Relaxed crystal structures

Zr5CuSn3 (P63/mcm), relaxed in r2SCAN:
{"group": "P6_3/mcm", "cell": {"a": 8.651, "c": 5.869}, "sites": [["Zr", "4d", "1/3", "2/3", 0], ["Zr", "6g", 0.2616, 0, 0.25], ["Cu", "2b", 0, 0, 0], ["Sn", "6g", 0.6136, 0, 0.25]]}

Zr5SiSb3 (P63/mcm), no spin, relaxed in r2SCAN:
{"group": "P6_3/mcm", "cell": {"a": 8.642, "c": 5.836}, "sites": [["Zr", "4d", "1/3", "2/3", 0], ["Zr", "6g", 0.26, 0, 0.25], ["Si", "2b", 0, 0, 0], ["Sb", "6g", 0.6047, 0, 0.25]]}

Zr5Ir3Si (P63/mcm), relaxed in r2SCAN:
{"group": "P6_3/mcm", "cell": {"a": 8.412, "c": 5.492}, "sites": [["Zr", "4d", "1/3", "2/3", 0], ["Zr", "6g", 0.2748, 0, 0.25], ["Si", "2b", 0, 0, 0], ["Ir", "6g", 0.5907, 0, 0.25]]}

Zr5Ir3B (P63/mcm), no spin, relaxed in r2SCAN:
{"group": "P6_3/mcm", "cell": {"a": 8.093, "c": 5.619}, "sites": [["Zr", "4d", "1/3", "2/3", 0], ["Zr", "6g", 0.2408, 0, 0.25], ["B", "2b", 0, 0, 0], ["Ir", "6g", 0.5874, 0, 0.25]]}

Zr3Nb2Ga4 (P63/mcm), relaxed in r2SCAN:
{"group": "P6_3/mcm", "cell": {"a": 8.238, "c": 5.54}, "sites": [["Nb", "4d", "1/3", "2/3", 0], ["Zr", "6g", 0.2842, 0, 0.25], ["Ga", "2b", 0, 0, 0], ["Ga", "6g", 0.6185, 0, 0.25]]}

Zr3Mo2Ga4 (P63/mcm), relaxed in r2SCAN:
{"group": "P6_3/mcm", "cell": {"a": 8.097, "c": 5.475}, "sites": [["Mo", "4d", "1/3", "2/3", 0], ["Zr", "6g", 0.2854, 0, 0.25], ["Ga", "2b", 0, 0, 0], ["Ga", "6g", 0.6164, 0, 0.25]]}

Zr3Nb2GaSi3 (P63/mcm), relaxed in r2SCAN:
{"group": "P6_3/mcm", "cell": {"a": 8.087, "c": 5.507}, "sites": [["Nb", "4d", "1/3", "2/3", 0], ["Zr", "6g", 0.2793, 0, 0.25], ["Ga", "2b", 0, 0, 0], ["Si", "6g", 0.6121, 0, 0.25]]}

Zr3Nb2Si3B (P63/mcm), relaxed in r2SCAN:
{"group": "P6_3/mcm", "cell": {"a": 7.916, "c": 5.404}, "sites": [["Nb", "4d", "1/3", "2/3", 0], ["Zr", "6g", 0.2499, 0, 0.25], ["B", "2b", 0, 0, 0], ["Si", "6g", 0.5989, 0, 0.25]]}

Zr3Mo2Ga3B (P63/mcm), relaxed in r2SCAN:
{"group": "P6_3/mcm", "cell": {"a": 7.954, "c": 5.355}, "sites": [["Mo", "4d", "1/3", "2/3", 0], ["Zr", "6g", 0.2504, 0, 0.25], ["B", "2b", 0, 0, 0], ["Ga", "6g", 0.5975, 0, 0.25]]}

Zr3Tc2Ga3B (P63/mcm), relaxed in r2SCAN:
{"group": "P6_3/mcm", "cell": {"a": 7.889, "c": 5.293}, "sites": [["Tc", "4d", "1/3", "2/3", 0], ["Zr", "6g", 0.2494, 0, 0.25], ["B", "2b", 0, 0, 0], ["Ga", "6g", 0.596, 0, 0.25]]}

Zr3Mo2Al3B (P63/mcm), relaxed in r2SCAN:
{"group": "P6_3/mcm", "cell": {"a": 8.068, "c": 5.33}, "sites": [["Mo", "4d", "1/3", "2/3", 0], ["Zr", "6g", 0.2463, 0, 0.25], ["B", "2b", 0, 0, 0], ["Al", "6g", 0.5925, 0, 0.25]]}

Zr3W2Ga3B (P63/mcm), relaxed in r2SCAN:
{"group": "P6_3/mcm", "cell": {"a": 7.938, "c": 5.36}, "sites": [["W", "4d", "1/3", "2/3", 0], ["Zr", "6g", 0.251, 0, 0.25], ["B", "2b", 0, 0, 0], ["Ga", "6g", 0.598, 0, 0.25]]}
